Relaxed crystal structures

Y2TiSnO7 (Imma), relaxed in r2SCAN:
{"group": "Imma", "cell": {"a": 7.227, "b": 7.263, "c": 10.255}, "sites": [["Y", "4a", 0, 0, 0], ["Y", "4c", 0.25, 0.25, 0.25], ["Ti", "4b", 0, 0, 0.5], ["Sn", "4d", 0.25, 0.25, 0.75], ["O", "4e", 0, 0.25, 0.1266], ["O", "4e", 0, 0.25, 0.4303], ["O", "4e", 0, 0.25, 0.8435], ["O", "16j", 0.2039, 0.0354, 0.6246]]}

CaSn(BO2)(BO3) (P1), no spin, relaxed in r2SCAN:
{"group": "P1", "cell": {"a": 6.902, "b": 6.955, "c": 6.47, "alpha": 45.2, "beta": 44.28, "gamma": 39.58}, "sites": [["Ca", "1a", 0, 0, 0], ["Sn", "1a", 0.4049, 0.4848, 0.5189], ["B", "1a", 0.1015, 0.3619, 0.265], ["B", "1a", 0.6547, 0.7683, 0.7876], ["O", "1a", 0.017, 0.6224, 1.0418], ["O", "1a", 1.2035, 0.1024, 0.4764], ["O", "1a", 0.3865, 0.0675, 0.8143], ["O", "1a", 0.602, 0.5188, 0.0163], ["O", "1a", -0.0547, 0.7376, 0.527]]}

ZnSn(BO3)2 (R-3), relaxed in r2SCAN:
{"group": "R-3", "cell": {"a": 4.726, "c": 14.939}, "sites": [["Zn", "3a", 0, 0, 0], ["Sn", "3b", 0, 0, 0.5], ["B", "6c", 0, 0, 0.2483], ["O", "18f", 0.2889, -0.0046, 0.2483]]}

Ac2Sn2O7 (Fd-3m), relaxed in r2SCAN:
{"group": "Fd-3m", "origin": 2, "cell": {"a": 10.928}, "sites": [["Ac", "16d", 0.5, 0.5, 0.5], ["Sn", "16c", 0, 0, 0], ["O", "48f", 0.3261, 0.125, 0.125], ["O", "8b", 0.375, 0.375, 0.375]]}

AcGaO3 (R-3c), no spin, relaxed in r2SCAN:
{"group": "R-3c", "cell": {"a": 5.593, "c": 13.636}, "sites": [["Ac", "6a", 0, 0, 0.25], ["Ga", "6b", 0, 0, 0], ["O", "18e", 0.5306, 0, 0.25]]}

LaGaO3 (R-3c), no spin, relaxed in r2SCAN:
{"group": "R-3c", "cell": {"a": 5.531, "c": 13.351}, "sites": [["La", "6a", 0, 0, 0.25], ["Ga", "6b", 0, 0, 0], ["O", "18e", 0.5611, 0, 0.25]]}

Ca2TiSnO6 (P21/c), relaxed in r2SCAN:
{"group": "P2_1/n", "cell": {"a": 5.434, "b": 5.574, "c": 7.761, "beta": 89.89}, "sites": [["Ca", "4e", 0.988, 0.0491, 0.2506], ["Ti", "2c", 0, 0.5, 0], ["Sn", "2b", 0.5, 0, 0], ["O", "4e", 0.0911, 0.4717, 0.2438], ["O", "4e", 0.7095, 0.3006, 0.0466], ["O", "4e", 0.1971, 0.2113, 0.951]]}
